Relaxed surfaces of MnAs2O6 (P-31m)

Miller indices refer to the conventional cell with roughly a = 4.8 Å, c = 4.7 Å. A slab's termination, or an adsorbate's site, needn't be the most stable one. Unless it was free, the lattice is the bulk crystal's, which may come from another functional.

A (10-12) slab (40 As, 20 Mn and 120 O atoms), relaxed in r2SCAN:
180
Lattice="9.5594 0 0 0 19.2368 0 0 0 24.2266" pbc="T T F"
O 4.01 2.85 7.078
O 4.009 7.658 7.078
O 4.01 12.467 7.078
O 4.01 17.276 7.077
O 1.025 1.999 7.244
O 1.025 6.806 7.244
O 1.025 11.616 7.244
O 1.025 16.425 7.244
O 5.656 0.881 7.791
As 2.413 2.723 7.836
O 5.656 5.69 7.791
As 2.412 7.531 7.836
O 5.656 10.499 7.791
As 2.413 12.34 7.836
O 5.656 15.308 7.791
As 2.413 17.149 7.836
Mn 8.747 2.335 8.168
Mn 8.747 7.144 8.168
Mn 8.747 11.953 8.169
Mn 8.747 16.762 8.168
O 6.631 3.269 8.258
O 6.631 8.078 8.258
O 6.631 12.887 8.258
O 6.631 17.697 8.258
O 1.983 4.21 8.398
O 1.983 9.018 8.398
O 1.984 13.828 8.398
O 1.984 18.637 8.397
As 5.019 2.351 8.578
As 5.019 7.16 8.578
As 5.019 11.969 8.578
As 5.019 16.778 8.578
O 8.006 0.587 9.065
O 3.272 1.783 9.084
O 8.006 5.397 9.066
O 3.272 6.593 9.085
O 8.006 10.206 9.066
O 3.271 11.402 9.085
O 8.007 15.015 9.065
O 3.272 16.211 9.085
As 6.236 4.792 9.24
As 6.236 9.601 9.24
As 6.236 14.41 9.24
As 6.236 19.22 9.24
O 4.696 3.887 9.551
O 4.696 8.696 9.551
O 4.696 13.505 9.552
O 4.696 18.315 9.551
O 9.298 3.281 9.923
O 9.298 8.091 9.924
O 9.298 12.9 9.923
O 9.298 17.709 9.923
O 5.66 1.502 10.112
O 5.66 6.311 10.113
O 5.66 11.12 10.113
O 5.66 15.93 10.113
Mn 2.751 0.023 10.154
Mn 2.751 4.833 10.155
Mn 2.75 9.641 10.155
Mn 2.751 14.451 10.155
O 0.658 0.907 10.447
O 0.658 5.716 10.447
O 0.658 10.525 10.447
O 0.658 15.335 10.447
As 8.638 0.001 10.701
As 8.638 4.81 10.701
As 8.638 9.619 10.701
As 8.638 14.428 10.701
O 6.954 4.159 10.841
O 6.954 8.968 10.841
O 6.954 13.778 10.841
O 6.954 18.587 10.841
O 2.006 3.056 11.249
O 2.006 7.865 11.25
O 2.006 12.674 11.25
O 2.006 17.484 11.249
As 0.294 2.397 11.436
As 0.293 7.206 11.436
As 0.294 12.015 11.436
As 0.294 16.825 11.436
O 8.25 1.513 11.673
O 8.25 6.322 11.673
O 8.25 11.132 11.673
O 8.25 15.941 11.673
O 3.375 0.889 12.017
O 3.374 5.698 12.017
O 3.375 10.508 12.017
O 3.374 15.317 12.017
Mn 6.285 2.404 12.113
Mn 6.286 7.214 12.114
Mn 6.285 12.023 12.113
Mn 6.286 16.832 12.113
O 9.196 3.92 12.21
O 9.196 8.729 12.21
O 9.196 13.539 12.21
O 9.196 18.347 12.209
O 4.321 3.296 12.553
O 4.321 8.105 12.554
O 4.32 12.914 12.553
O 4.321 17.724 12.553
As 2.718 2.412 12.79
As 2.718 7.221 12.791
As 2.718 12.03 12.791
As 2.718 16.84 12.791
O 1.006 1.753 12.977
O 1.005 6.562 12.977
O 1.006 11.371 12.977
O 1.005 16.181 12.977
O 5.617 0.65 13.385
O 5.617 5.459 13.386
O 5.617 10.269 13.386
O 5.617 15.078 13.386
As 3.933 -0.001 13.525
As 3.933 4.808 13.526
As 3.933 9.618 13.526
As 3.933 14.427 13.526
O 2.353 3.902 13.779
O 2.353 8.712 13.78
O 2.353 13.521 13.779
O 2.353 18.33 13.779
O 6.911 3.307 14.114
Mn 0.26 4.786 14.072
O 6.911 8.116 14.114
Mn 0.261 9.596 14.073
O 6.91 12.926 14.114
Mn 0.26 14.404 14.072
O 6.911 17.735 14.114
Mn 0.261 19.214 14.072
O 3.273 1.528 14.303
O 3.273 6.337 14.303
O 3.272 11.146 14.303
O 3.272 15.956 14.303
O 7.874 0.922 14.675
O 7.874 5.732 14.675
O 7.874 10.541 14.676
O 7.874 15.35 14.675
As 6.335 0.017 14.986
As 6.335 4.826 14.986
As 6.335 9.636 14.987
As 6.335 14.445 14.986
O 9.299 3.026 15.142
O 9.299 7.835 15.143
O 9.299 12.644 15.142
O 9.299 17.454 15.142
O 4.564 4.222 15.161
O 4.564 9.031 15.161
O 4.564 13.841 15.161
O 4.565 18.65 15.161
As 7.551 2.458 15.648
As 7.551 7.268 15.649
As 7.551 12.077 15.649
As 7.552 16.886 15.648
O 1.029 0.6 15.829
O 1.028 5.408 15.828
O 1.028 10.218 15.83
O 1.028 15.027 15.829
O 5.939 1.54 15.968
O 5.939 6.349 15.968
O 5.939 11.159 15.969
O 5.94 15.968 15.968
Mn 3.824 2.474 16.058
Mn 3.824 7.284 16.058
Mn 3.824 12.093 16.059
Mn 3.824 16.902 16.058
As 0.599 2.088 16.39
O 6.915 3.928 16.435
As 0.599 6.896 16.39
O 6.915 8.738 16.436
As 0.599 11.706 16.391
O 6.915 13.547 16.436
As 0.599 16.515 16.39
O 6.915 18.356 16.435
O 1.987 2.812 16.982
O 1.986 7.62 16.982
O 1.987 12.431 16.983
O 1.987 17.239 16.982
O 8.561 1.96 17.149
O 8.561 6.769 17.149
O 8.561 11.58 17.149
O 8.561 16.388 17.149

A (10-12) slab (40 As, 20 Mn and 120 O atoms), relaxed in r2SCAN:
180
Lattice="9.5594 0 0 0 19.2368 0 0 0 24.7655" pbc="T T F"
O 5.556 0.935 7.242
O 5.516 5.699 7.231
O 5.556 10.553 7.242
O 5.516 15.317 7.231
O 6.242 8.073 7.55
O 6.242 17.691 7.55
O 6.315 3.27 7.569
O 6.315 12.888 7.569
Mn 8.084 2.399 7.787
Mn 8.084 12.018 7.787
O 3.256 6.666 8.123
O 3.256 16.285 8.123
O 3.236 1.79 8.155
As 4.834 2.277 8.237
As 4.876 7.102 8.18
O 3.236 11.408 8.155
As 4.834 11.895 8.237
As 4.876 16.721 8.18
O 7.903 0.497 8.324
O 7.903 5.27 8.33
O 7.903 10.116 8.324
O 7.903 14.889 8.33
As 6.169 4.8 8.594
As 6.12 9.522 8.591
As 6.169 14.418 8.594
As 6.12 19.14 8.591
O 4.538 3.921 8.97
O 4.526 8.745 9.04
O 4.538 13.539 8.97
O 4.526 18.364 9.04
O 9.348 3.261 9.082
O 9.347 8.086 9.14
O 9.348 12.879 9.082
O 9.347 17.705 9.14
Mn 2.721 5.032 9.332
Mn 2.721 14.65 9.332
Mn 2.691 0.122 9.359
Mn 2.691 9.741 9.359
O 0.687 0.863 9.623
O 5.657 1.486 9.591
O 0.685 5.665 9.642
O 5.625 6.285 9.59
O 0.687 10.482 9.623
O 5.657 11.105 9.591
O 0.685 15.283 9.642
O 5.625 15.904 9.59
As 8.629 4.798 9.901
As 8.653 9.531 9.918
As 8.629 14.416 9.901
As 8.653 19.15 9.918
O 6.935 4.062 10.132
O 6.94 8.894 10.122
O 6.935 13.68 10.132
O 6.94 18.512 10.122
O 2.024 3.036 10.444
O 2.024 12.655 10.444
O 2.033 7.849 10.461
O 2.033 17.467 10.461
As 0.331 2.369 10.615
As 0.317 7.197 10.599
As 0.331 11.988 10.615
As 0.317 16.816 10.599
O 8.288 1.482 10.834
O 8.288 11.101 10.834
O 8.283 6.292 10.883
O 8.283 15.91 10.883
O 3.358 0.89 11.238
O 3.363 5.708 11.235
O 3.358 10.509 11.238
O 3.363 15.326 11.235
Mn 6.344 2.42 11.442
O 9.217 3.886 11.396
Mn 6.343 7.221 11.437
Mn 6.344 12.038 11.442
O 9.217 13.505 11.396
Mn 6.343 16.839 11.437
O 9.208 8.706 11.462
O 9.208 18.324 11.462
O 4.313 3.288 11.781
O 4.316 8.095 11.806
O 4.313 12.907 11.781
O 4.316 17.713 11.806
As 2.715 2.415 12.024
As 2.708 7.222 12.036
As 2.715 12.034 12.024
As 2.708 16.841 12.036
O 0.997 1.752 12.198
O 0.998 6.562 12.194
O 0.997 11.371 12.198
O 0.998 16.18 12.194
O 5.643 0.652 12.568
O 5.642 5.461 12.571
O 5.643 10.271 12.568
O 5.642 15.08 12.571
As 3.932 4.801 12.73
As 3.925 9.608 12.742
As 3.932 14.419 12.73
As 3.925 19.226 12.742
O 2.325 3.928 12.96
O 2.327 8.735 12.985
O 2.325 13.547 12.96
O 2.327 18.353 12.985
O 6.992 3.317 13.303
Mn 0.297 4.803 13.329
Mn 0.297 9.603 13.323
O 6.992 12.936 13.303
Mn 0.297 14.421 13.329
Mn 0.297 19.222 13.323
O 6.983 8.137 13.37
O 6.983 17.755 13.37
O 3.282 1.514 13.528
O 3.277 6.315 13.531
O 3.282 11.133 13.528
O 3.277 15.934 13.531
O 7.912 0.922 13.931
O 7.917 5.731 13.883
O 7.912 10.541 13.931
O 7.917 15.35 13.883
As 6.309 0.035 14.15
As 6.323 4.826 14.166
As 6.309 9.654 14.15
As 6.323 14.444 14.166
O 4.608 4.174 14.304
O 4.617 8.987 14.321
O 4.608 13.792 14.304
O 4.617 18.605 14.321
O 9.26 3.129 14.643
O 9.265 7.961 14.634
O 9.26 12.747 14.643
O 9.265 17.58 14.634
As 7.547 2.492 14.847
As 7.547 12.11 14.847
As 7.571 7.225 14.865
As 7.571 16.844 14.865
O 5.953 1.541 15.142
O 5.956 6.358 15.124
O 5.953 11.16 15.142
O 5.956 15.977 15.124
O 0.983 0.918 15.174
O 1.015 5.738 15.175
O 0.983 10.537 15.174
O 1.015 15.356 15.175
Mn 3.949 2.282 15.406
Mn 3.919 6.991 15.433
Mn 3.949 11.901 15.406
Mn 3.919 16.61 15.433
O 6.852 3.937 15.625
O 6.852 13.555 15.625
O 2.114 3.278 15.725
O 6.852 8.762 15.684
O 2.114 12.896 15.725
O 6.852 18.381 15.684
O 2.103 8.102 15.795
O 2.103 17.721 15.795
As 0.52 2.501 16.175
As 0.472 7.223 16.171
As 0.52 12.12 16.175
As 0.472 16.842 16.171
O 8.297 1.907 16.442
O 8.297 6.753 16.436
O 8.297 11.526 16.442
O 8.297 16.371 16.436
As 1.807 0.128 16.529
As 1.807 9.746 16.529
O 3.404 0.615 16.61
As 1.764 4.921 16.585
O 3.384 5.357 16.642
O 3.404 10.233 16.61
As 1.764 14.539 16.585
O 3.384 14.975 16.642
Mn 8.116 0.005 16.979
Mn 8.116 9.624 16.979
O 0.398 3.95 17.216
O 0.325 8.753 17.196
O 0.398 13.569 17.216
O 0.325 18.372 17.196
O 1.085 1.47 17.524
O 1.125 6.324 17.534
O 1.085 11.088 17.524
O 1.125 15.943 17.534

A (10-11) slab (16 As, 8 Mn and 48 O atoms), relaxed in r2SCAN:
72
Lattice="6.7175 0 0 3.2746 8.9811 0 0 0 25.7951" pbc="T T F"
O 8.081 4.116 7.178
O 6.36 8.606 7.178
O 5.101 1.325 7.301
O 3.379 5.816 7.301
As 3.522 1.242 7.881
O 1.63 1.557 7.851
As 8.519 5.733 7.881
O 6.626 6.047 7.851
Mn 6.599 0.176 8.222
Mn 4.878 4.666 8.222
O 3.449 2.979 8.439
O 8.445 7.47 8.439
As 1.606 3.176 8.671
As 6.602 7.666 8.671
O 6.524 3.175 9.071
O 4.803 7.666 9.071
O 3.605 0.404 9.434
O 1.884 4.895 9.435
O 6.354 0.807 10.239
O 4.633 5.298 10.239
O 1.696 2.502 10.395
O 6.692 6.993 10.395
As 6.624 2.541 10.783
As 4.902 7.032 10.783
O 4.822 2.791 11.071
O 3.1 7.282 11.071
Mn 3.239 1.265 11.395
Mn 8.235 5.756 11.395
O 6.701 4.187 11.587
O 4.98 8.677 11.587
As 4.902 4.446 11.848
As 9.898 8.937 11.848
O 3.107 4.441 12.227
O 8.103 8.932 12.228
O 6.894 1.686 12.395
O 5.173 6.177 12.395
O 2.929 2.08 13.401
O 7.925 6.57 13.401
O 4.995 3.816 13.568
O 3.273 8.306 13.568
As 3.2 3.81 13.948
As 8.196 8.301 13.947
O 8.118 4.07 14.208
O 6.397 8.561 14.208
Mn 6.585 2.501 14.4
Mn 4.863 6.992 14.4
O 5.002 0.975 14.724
O 3.28 5.465 14.724
As 3.2 1.225 15.012
As 8.196 5.715 15.012
O 1.41 1.264 15.4
O 6.407 5.754 15.4
O 3.47 2.959 15.556
O 8.466 7.45 15.556
O 6.219 3.362 16.361
O 4.497 7.852 16.361
O 3.3 0.591 16.724
O 8.296 5.081 16.724
As 1.5 0.59 17.124
As 6.496 5.081 17.124
O 6.374 0.787 17.356
O 4.653 5.277 17.356
Mn 3.225 3.59 17.573
Mn 8.221 8.081 17.573
O 1.476 2.209 17.944
As 6.301 2.524 17.914
O 6.472 6.7 17.944
As 4.58 7.015 17.914
O 4.723 2.441 18.494
O 3.001 6.931 18.494
O 6.739 4.141 18.617
O 5.017 8.631 18.617

A (0001) slab (24 As, 12 Mn and 72 O atoms), relaxed in r2SCAN:
108
Lattice="8.3298 0 0 0 9.6184 0 0 0 28.3503" pbc="T T F"
Mn 4.165 2.404 7.76
Mn 4.165 7.214 7.76
O 4.165 0.549 8.39
O 2.574 3.335 8.422
O 5.756 3.335 8.422
O 4.165 5.358 8.39
O 2.574 8.144 8.422
O 5.756 8.144 8.422
O 1.6 0.926 8.45
O 6.73 0.926 8.45
O 0 3.004 8.483
O 1.6 5.735 8.45
O 6.73 5.735 8.45
O 0 7.814 8.483
As 2.733 0.023 9.49
As 5.597 0.023 9.49
As 1.345 2.388 9.461
As 6.984 2.388 9.461
As 2.733 4.833 9.49
As 5.597 4.833 9.49
As 1.345 7.197 9.461
As 6.984 7.197 9.461
O 4.165 4.164 10.44
O 4.165 8.973 10.44
O 2.674 1.553 10.49
O 5.656 1.553 10.49
O 0 1.739 10.537
O 1.537 3.918 10.5
O 6.793 3.918 10.5
O 2.674 6.362 10.49
O 5.656 6.362 10.49
O 0 6.548 10.537
O 1.537 8.728 10.5
O 6.793 8.728 10.5
Mn 4.165 2.418 11.843
Mn 0 4.796 11.829
Mn 4.165 7.227 11.843
Mn 0 9.605 11.829
O 4.165 0.63 13.154
O 1.535 0.885 13.157
O 6.795 0.885 13.157
O 0 3.042 13.16
O 2.633 3.29 13.158
O 5.697 3.29 13.158
O 4.165 5.439 13.154
O 1.535 5.695 13.157
O 6.795 5.695 13.157
O 0 7.851 13.16
O 2.633 8.099 13.158
O 5.697 8.099 13.158
As 2.776 0 14.175
As 5.554 0 14.175
As 1.388 2.405 14.175
As 6.942 2.405 14.175
As 2.776 4.809 14.175
As 5.554 4.809 14.175
As 1.388 7.214 14.175
As 6.942 7.214 14.175
O 2.633 1.519 15.192
O 5.697 1.519 15.192
O 0 1.767 15.19
O 1.535 3.924 15.194
O 6.795 3.924 15.194
O 4.165 4.18 15.196
O 2.633 6.328 15.192
O 5.697 6.328 15.192
O 0 6.577 15.19
O 1.535 8.733 15.194
O 6.795 8.733 15.194
O 4.165 8.989 15.196
Mn 0 0.013 16.521
Mn 4.165 2.391 16.507
Mn 0 4.823 16.521
Mn 4.165 7.2 16.507
O 0 3.07 17.813
O 0 7.879 17.813
O 4.165 0.645 17.91
O 1.537 0.891 17.851
O 6.793 0.891 17.851
O 2.674 3.256 17.86
O 5.656 3.256 17.86
O 4.165 5.454 17.91
O 1.537 5.7 17.851
O 6.793 5.7 17.851
O 2.674 8.065 17.86
O 5.656 8.065 17.86
As 1.345 2.421 18.889
As 6.984 2.421 18.889
As 2.733 4.786 18.86
As 5.597 4.786 18.86
As 1.345 7.23 18.889
As 6.984 7.23 18.889
As 2.733 9.595 18.86
As 5.597 9.595 18.86
O 2.574 1.474 19.928
O 5.756 1.474 19.928
O 0 1.805 19.867
O 1.6 3.884 19.9
O 6.73 3.884 19.9
O 2.574 6.284 19.928
O 5.756 6.284 19.928
O 0 6.614 19.867
O 1.6 8.693 19.9
O 6.73 8.693 19.9
O 4.165 4.26 19.96
O 4.165 9.069 19.96
Mn 4.165 2.405 20.59
Mn 4.165 7.214 20.59

A (21-31) slab (16 As, 8 Mn and 48 O atoms), relaxed in r2SCAN:
72
Lattice="6.7175 0 0 -1.8899 9.3707 0 0 0 26.6703" pbc="T T F"
O 2.13 1.072 7.238
O 2.685 5.755 7.566
O 1.217 7.914 7.596
O -0.412 5.993 7.798
As -0.021 8.987 7.979
O -1.743 8.648 8.059
O 4.967 3.262 8.237
As 1.202 6.123 8.276
Mn 1.588 2.646 8.374
Mn 4.511 5.287 8.419
O 1.101 4.421 9.128
O 0.008 1.658 9.333
As 4.942 2.11 9.444
O 4.815 0.304 9.617
O 3.112 2.212 9.724
O -0.081 9.139 9.728
As 4.724 9.256 9.811
O 1.53 6.65 9.965
O 4.411 7.648 10.497
O 3.197 4.652 10.756
As 1.4 4.985 10.824
O 5.011 2.708 11.101
O -0.362 5.216 11.119
Mn 1.4 8.624 11.191
As 3.166 2.94 11.397
O 1.371 3.236 11.443
O 0.076 0.357 11.581
O 2.981 1.259 12.132
O -0.226 7.694 12.258
As 4.696 8.042 12.278
O 1.528 5.742 12.499
O 2.924 8.292 12.639
Mn -0.137 2.273 12.659
As -0.297 5.915 12.763
O 4.624 6.298 12.8
O 3.463 3.384 13.123
O -0.532 4.247 13.536
O 5.025 1.333 13.859
As 3.227 1.716 13.896
Mn 3.069 5.358 14.001
O 4.834 8.71 14.02
O 1.403 1.889 14.16
As 3.063 8.96 14.381
O 1.267 9.308 14.401
O -0.05 6.373 14.527
O 2.855 7.274 15.078
O 1.56 4.395 15.216
As -0.235 4.691 15.263
O 3.293 2.415 15.54
Mn -0.36 8.378 15.47
O 4.638 4.923 15.559
As 1.531 2.646 15.836
O -0.266 2.98 15.903
O 3.348 9.354 16.162
O 1.401 0.982 16.695
As 3.034 7.746 16.849
O -0.181 5.419 16.935
O 1.122 7.864 16.931
O 4.834 7.328 17.043
As 4.707 5.522 17.216
O 2.923 5.974 17.327
O 1.831 3.211 17.532
Mn 5.139 2.346 18.245
Mn 1.343 4.986 18.286
As 1.729 1.509 18.384
O 4.682 4.371 18.424
O 2.784 8.354 18.601
As 1.062 8.016 18.68
O 3.343 1.638 18.863
O 0.247 1.878 19.095
O -0.176 9.089 19.063
O 0.802 6.56 19.422
